Relaxed structures: P42/mnm MgSb2O6(001) on C2/c BiVO4(11-1)

3 cells of MgSb2O6(001) on 2 of BiVO4(11-1), with [110] along [1-10]; the film is strained by +4.3% and −4.4% in the plane and +0.5% along its normal. The learned potential PET-MAD placed the film on the substrate, for up to three pairs of terminations. DFT then relaxed up to 6 Å on each side of the interface, with the rest of the substrate held and the rest of the film rigid, and the same atoms of each slab alone.

The interface (16 Bi, 12 Mg, 136 O, 24 Sb and 16 V atoms), relaxed in r2SCAN+rVV10:
204
Lattice="2.558 6.3216 0 -7.6774 6.3216 0 0 0 50.4" pbc="T T F"
O -4.268 4.453 6.809
O 0.85 4.453 6.809
Bi -2.593 6.333 7.03
Bi 2.524 6.333 7.03
O -0.629 2.168 7.213
O -3.189 8.49 7.213
O -5.845 7.436 7.667
O -0.727 7.436 7.667
V -0.108 3.641 7.878
V -2.668 9.962 7.878
O -1.535 4.681 8.165
O -4.095 11.002 8.165
O -3.68 6.241 8.88
O 1.437 6.241 8.88
V -5.091 7.29 9.167
V 0.026 7.29 9.167
O 0.704 3.413 9.423
O -1.855 9.735 9.423
O -1.863 2.368 9.937
O -4.422 8.689 9.937
O -6.276 6.695 10.199
O -1.158 6.695 10.199
Bi -2.598 4.568 10.269
Bi -5.158 10.89 10.269
Bi -0.018 2.014 11.501
Bi -2.578 8.335 11.501
O -3.87 6.221 11.639
O 1.248 6.221 11.639
O -0.72 4.277 11.853
O -3.28 10.598 11.853
O -3.279 3.327 12.273
O -5.839 9.648 12.273
V -5.115 5.631 12.651
V 0.003 5.631 12.651
O -6.386 6.762 12.93
O -1.268 6.762 12.93
O -1.285 1.874 13.532
O -3.845 8.196 13.532
V -2.556 3.005 13.811
V -5.116 9.327 13.811
O -4.392 5.309 14.189
O 0.726 5.309 14.189
O -1.833 4.359 14.609
O -4.393 10.681 14.609
O -6.387 8.772 14.836
O -1.269 8.772 14.836
Bi 0.003 0.347 14.986
Bi -2.557 6.668 14.986
Bi 0.002 4.034 16.15
Bi -2.558 10.355 16.15
O -1.286 1.93 16.301
O -3.845 8.252 16.301
O -5.84 6.343 16.527
O -0.722 6.343 16.527
O -3.281 5.393 16.947
O 1.837 5.393 16.947
V -5.116 7.697 17.325
V 0.001 7.697 17.325
O -6.387 8.828 17.604
O -1.27 8.828 17.604
O -1.287 3.94 18.206
O -3.846 10.261 18.206
V -2.558 5.071 18.485
V -5.117 11.393 18.485
O -4.393 7.375 18.864
O 0.724 7.375 18.864
O -1.871 6.409 19.296
O -6.976 6.455 19.275
O -3.795 4.457 19.5
O 1.293 4.519 19.493
Bi 0.038 2.361 19.669
Bi -2.5 8.777 19.681
Bi -5.018 6.156 20.748
Bi 0.02 6.113 20.866
O -5.798 8.409 21.043
O -3.765 10.303 20.994
O -0.701 8.423 21.196
O -1.228 3.802 21.572
O -0.831 0.992 21.685
O -3.249 7.34 21.696
V -5.101 9.769 21.944
O -3.701 4.603 22.229
O 1.403 4.68 22.177
V -2.662 3.302 22.309
O -6.129 6.158 22.754
V 0.177 0.782 23.101
O -1.172 6.114 23.076
V -2.536 7.161 23.259
O 0.673 2.295 23.489
O -4.461 9.53 23.482
O -1.854 8.664 23.62
O -2.085 3.406 24.155
Bi -0.034 4.323 24.166
Bi -5.211 4.462 24.186
O -3.827 6.632 24.358
O 2.053 6.345 24.513
O -0.436 2.856 26.036
O -5.563 8.162 26.026
O -4.021 3.917 26.075
O 0.234 5.695 26.122
O -2.026 7.13 26.097
O -3.856 11.177 26.052
Sb -2.28 3.22 26.285
Sb -3.855 7.481 26.307
Sb 2.113 5.623 26.368
Mg 0.911 2.382 27.562
Mg -0.967 6.412 27.61
Mg -5.205 4.346 27.685
O -0.029 0.463 27.834
O -1.858 4.5 27.753
O -4.31 6.28 27.81
O -0.05 8.346 27.787
O -3.461 8.753 27.84
O -5.904 10.606 27.817
O -0.314 2.78 29.301
Sb -2.176 3.311 29.339
O -4.024 3.89 29.332
O 0.24 6.008 29.312
O -2.047 6.92 29.328
Sb -3.885 7.54 29.349
O -5.725 8.15 29.325
O -3.738 11.207 29.346
Sb 2.094 5.461 29.383
O -0.007 0.426 30.816
Sb 0.813 2.296 30.829
O 1.622 4.165 30.82
Sb -5.155 4.378 30.842
O -1.703 4.601 30.799
O -4.356 6.256 30.81
Sb -0.901 6.477 30.832
O -0.081 8.35 30.794
O -3.406 8.829 30.812
O -0.33 2.719 32.395
Mg -2.174 3.33 32.396
O -4.018 3.944 32.397
Mg 2.09 5.437 32.396
O 0.246 6.051 32.397
O -2.036 6.934 32.395
Mg -3.881 7.545 32.396
O -5.725 8.159 32.397
O -3.743 11.148 32.395
Sb 0.811 2.277 33.95
Sb -5.16 4.385 33.95
Sb -0.895 6.492 33.95
O 0.021 0.391 34.002
O 1.604 4.163 34.003
O -1.685 4.606 34.002
O -4.367 6.27 34.003
O -0.103 8.377 34.003
O -3.392 8.82 34.002
O -0.34 2.716 35.463
Sb -2.174 3.331 35.489
O -4.009 3.946 35.463
Sb 2.091 5.438 35.489
O 0.256 6.053 35.463
O -2.046 6.93 35.463
Sb -3.88 7.545 35.489
O -5.715 8.16 35.463
O -3.753 11.145 35.463
O -0.022 0.312 37.044
Mg 0.812 2.276 37.045
O 1.647 4.242 37.045
Mg -5.159 4.384 37.045
O -1.729 4.526 37.044
O -4.324 6.349 37.045
Mg -0.895 6.491 37.045
O -0.059 8.456 37.045
O -3.435 8.741 37.044
O -0.336 2.732 38.61
Sb -2.173 3.331 38.615
O -4.009 3.93 38.609
Sb 2.092 5.438 38.615
O 0.255 6.037 38.609
O -2.043 6.946 38.61
Sb -3.879 7.545 38.615
O -5.716 8.144 38.609
O -3.749 11.161 38.61
O 0.01 0.399 40.102
Sb 0.812 2.273 40.106
O 1.612 4.151 40.1
Sb -5.159 4.38 40.106
O -1.696 4.613 40.102
O -4.358 6.259 40.1
Sb -0.894 6.487 40.106
O -0.094 8.366 40.1
O -3.402 8.828 40.102
O -0.355 2.738 41.643
O -3.986 3.93 41.641
O 0.278 6.038 41.641
O -2.061 6.952 41.643
O -5.693 8.145 41.641
O -3.768 11.166 41.643
Mg -2.181 3.304 41.872
Mg 2.083 5.411 41.872
Mg -3.888 7.518 41.872
Sb 0.82 2.29 43.153
Sb -5.151 4.397 43.153
Sb -0.886 6.504 43.153
O 1.504 3.982 43.536
O -4.467 6.089 43.536
O -0.203 8.196 43.536
O 0.151 0.605 43.578
O -1.555 4.819 43.578
O -3.262 9.034 43.578

The strained slab of P42/mnm MgSb2O6(001) alone (12 Mg, 72 O and 24 Sb atoms), relaxed in r2SCAN+rVV10:
108
Lattice="2.558 6.3216 0 -7.6774 6.3216 0 0 0 30.72" pbc="T T F"
O -0.496 2.723 6.526
O -3.845 3.94 6.526
O 0.419 6.047 6.526
O -2.202 6.937 6.527
O -5.552 8.155 6.526
O -3.909 11.152 6.526
Sb -2.171 3.332 7.007
Sb 2.094 5.439 7.007
Sb -3.877 7.546 7.007
Mg 0.815 2.278 8.135
Mg -5.156 4.386 8.135
Mg -0.892 6.493 8.136
O 0 0.346 8.459
O 1.629 4.211 8.46
O -1.706 4.56 8.459
O -4.342 6.319 8.459
O -0.077 8.426 8.459
O -3.413 8.774 8.459
O -0.337 2.715 9.933
O -4.005 3.949 9.933
O 0.26 6.056 9.933
O -2.044 6.93 9.933
O -5.712 8.164 9.933
O -3.75 11.144 9.933
Sb -2.171 3.332 10.006
Sb 2.094 5.44 10.006
Sb -3.878 7.547 10.006
O 0.024 0.4 11.443
Sb 0.815 2.279 11.45
O 1.605 4.158 11.443
Sb -5.156 4.386 11.45
O -1.682 4.615 11.443
O -4.365 6.265 11.443
Sb -0.892 6.494 11.45
O -0.101 8.372 11.443
O -3.389 8.829 11.443
O -0.327 2.722 13.017
Mg -2.171 3.332 13.018
O -4.015 3.946 13.018
Mg 2.093 5.44 13.018
O 0.249 6.054 13.018
O -2.033 6.936 13.017
Mg -3.878 7.547 13.018
O -5.722 8.161 13.018
O -3.74 11.15 13.017
O 0.024 0.394 14.624
Sb 0.814 2.279 14.571
O 1.607 4.165 14.625
Sb -5.157 4.387 14.571
O -1.682 4.608 14.624
O -4.364 6.272 14.625
Sb -0.893 6.494 14.571
O -0.1 8.38 14.625
O -3.389 8.822 14.624
O -0.337 2.718 16.084
Sb -2.171 3.333 16.11
O -4.006 3.948 16.084
Sb 2.094 5.44 16.11
O 0.259 6.055 16.084
O -2.043 6.932 16.084
Sb -3.877 7.547 16.11
O -5.712 8.163 16.084
O -3.75 11.147 16.084
O -0.019 0.314 17.666
Mg 0.815 2.279 17.666
O 1.65 4.244 17.666
Mg -5.156 4.386 17.666
O -1.726 4.529 17.666
O -4.321 6.351 17.666
Mg -0.892 6.493 17.666
O -0.056 8.459 17.666
O -3.432 8.743 17.666
O -0.333 2.734 19.231
Sb -2.17 3.333 19.237
O -4.006 3.932 19.23
Sb 2.095 5.44 19.237
O 0.258 6.039 19.23
O -2.04 6.948 19.231
Sb -3.876 7.547 19.237
O -5.713 8.146 19.23
O -3.746 11.163 19.231
O 0.013 0.401 20.724
Sb 0.815 2.275 20.728
O 1.615 4.154 20.721
Sb -5.156 4.383 20.728
O -1.693 4.616 20.724
O -4.356 6.261 20.721
Sb -0.891 6.49 20.728
O -0.091 8.368 20.721
O -3.4 8.83 20.724
O -0.352 2.74 22.265
O -3.984 3.933 22.263
O 0.281 6.04 22.263
O -2.058 6.954 22.265
O -5.69 8.147 22.263
O -3.765 11.169 22.265
Mg -2.178 3.306 22.494
Mg 2.086 5.413 22.494
Mg -3.885 7.52 22.494
Sb 0.823 2.292 23.774
Sb -5.148 4.399 23.774
Sb -0.884 6.507 23.774
O 0.154 0.607 24.2
O 1.507 3.984 24.158
O -1.552 4.822 24.2
O -4.464 6.091 24.158
O -0.2 8.198 24.158
O -3.259 9.036 24.2
